Relaxed structures from a DFT study of gaseous SnMe3(OCH2CF3); name: trimethyl(2,2,2-trifluoroethoxo)tin

They can include metastable forms and fragments. An ion may have rearranged or come apart. Learned potentials proposed many of the starting structures.

The neutral form of SnMe3(OCH2CF3) (5 C, 3 F, 11 H, 1 O and 1 Sn atoms, singlet), relaxed in ωB97X-D3(BJ):
21
pbc="F F F"
Sn -0.307 -0.885 0.026
C 1.449 -1.636 -0.892
H 2.326 -1.056 -0.574
H 1.35 -1.556 -1.985
H 1.602 -2.694 -0.63
C -0.119 -0.454 2.099
H 0.759 0.179 2.286
H -1.019 0.06 2.469
H -0.002 -1.39 2.665
C -2.037 -2.014 -0.454
H -2.923 -1.571 0.024
H -1.936 -3.056 -0.116
H -2.188 -2.01 -1.543
F 1.447 2.465 -1.789
C 1.072 2.439 -0.5
F 1.874 1.537 0.126
F 1.348 3.648 0.033
C -0.401 2.087 -0.32
O -0.72 0.856 -0.869
H -0.975 2.887 -0.82
H -0.601 2.163 0.767

The cation of SnMe3(OCH2CF3) (5 C, 3 F, 11 H, 1 O and 1 Sn atoms, charge +1, doublet), relaxed in ωB97X-D3(BJ):
21
pbc="F F F"
Sn 0.153 -0.586 0.2
C 1.791 -1.028 -1.031
H 2.69 -0.563 -0.599
H 1.606 -0.616 -2.033
H 1.935 -2.115 -1.093
C -0.37 -1.059 2.171
H 0.203 -0.393 2.833
H -1.444 -0.867 2.3
H -0.132 -2.106 2.4
C -1.477 -2.209 -0.826
H -2.362 -1.654 -0.497
H -1.201 -3.127 -0.295
H -1.158 -2.094 -1.868
F 1.231 1.59 0.744
C 0.349 2.612 0.324
F -0.384 2.899 1.393
F 1.102 3.648 0.002
C -0.461 2.063 -0.844
O -1.016 0.821 -0.495
H 0.213 2.009 -1.718
H -1.268 2.778 -1.067

The anion of SnMe3(OCH2CF3) (5 C, 3 F, 11 H, 1 O and 1 Sn atoms, charge -1, doublet), relaxed in ωB97X-D3(BJ):
21
pbc="F F F"
Sn -0.711 -0.597 0.307
C 0.846 -1.739 -0.705
H 1.802 -1.193 -0.654
H 0.602 -1.926 -1.764
H 0.969 -2.717 -0.207
C -0.121 -0.65 2.391
H 0.72 0.042 2.55
H -0.952 -0.354 3.052
H 0.19 -1.672 2.669
C -2.256 -2.249 0.406
H -3.129 -1.932 1
H -1.788 -3.127 0.89
H -2.594 -2.529 -0.605
F 2.264 3.367 -0.599
C 1.039 3.24 -1.159
F 0.223 4.096 -0.505
F 1.156 3.729 -2.432
C 0.525 1.806 -1.169
O 0.408 1.3 0.092
H 1.243 1.253 -1.822
H -0.435 1.853 -1.736

The neutral form of SnMe2(OCH2CF3) (4 C, 3 F, 8 H, 1 O and 1 Sn atoms, doublet), relaxed in ωB97X-D3(BJ):
17
pbc="F F F"
Sn -0.459 -1.185 -0.281
C -1.708 -1.428 -2.009
H -2.382 -2.287 -1.889
H -2.3 -0.508 -2.133
H -1.083 -1.577 -2.9
C -1.536 -0.4 1.408
H -2.004 0.553 1.116
H -0.862 -0.231 2.259
H -2.323 -1.106 1.712
F 2.101 -0.298 1.453
C 2.414 0.781 0.689
F 3.39 0.397 -0.15
F 2.927 1.715 1.517
C 1.186 1.318 -0.038
O 0.627 0.385 -0.899
H 0.493 1.668 0.752
H 1.521 2.204 -0.607

The cation of SnMe2(OCH2CF3) (4 C, 3 F, 8 H, 1 O and 1 Sn atoms, charge +1, singlet), relaxed in ωB97X-D3(BJ):
17
pbc="F F F"
Sn -0.736 -0.638 0.043
C -2.048 0.287 -1.292
H -2.742 0.93 -0.733
H -1.469 0.885 -2.009
H -2.619 -0.486 -1.827
C -0.911 -1.795 1.766
H -0.4 -2.75 1.578
H -1.963 -1.961 2.031
H -0.391 -1.264 2.578
F 0.284 1.336 0.693
C 1.676 1.321 0.277
F 2.328 0.904 1.345
F 1.972 2.572 0.011
C 1.761 0.383 -0.922
O 1.084 -0.814 -0.63
H 1.348 0.919 -1.796
H 2.825 0.173 -1.111

The anion of SnMe2(OCH2CF3) (4 C, 3 F, 8 H, 1 O and 1 Sn atoms, charge -1, singlet), relaxed in ωB97X-D3(BJ):
17
pbc="F F F"
Sn -0.562 -1.969 -0.189
C -1.415 -0.728 -1.828
H -2.409 -1.13 -2.101
H -1.549 0.328 -1.535
H -0.781 -0.765 -2.732
C -1.73 -0.908 1.381
H -1.859 0.168 1.169
H -1.256 -1.017 2.372
H -2.737 -1.361 1.441
F 2.917 0.841 1.588
C 2.405 1.223 0.398
F 3.352 0.97 -0.533
F 2.283 2.584 0.454
C 1.063 0.572 0.084
O 1.172 -0.791 0.042
H 0.37 0.951 0.867
H 0.738 1.032 -0.876
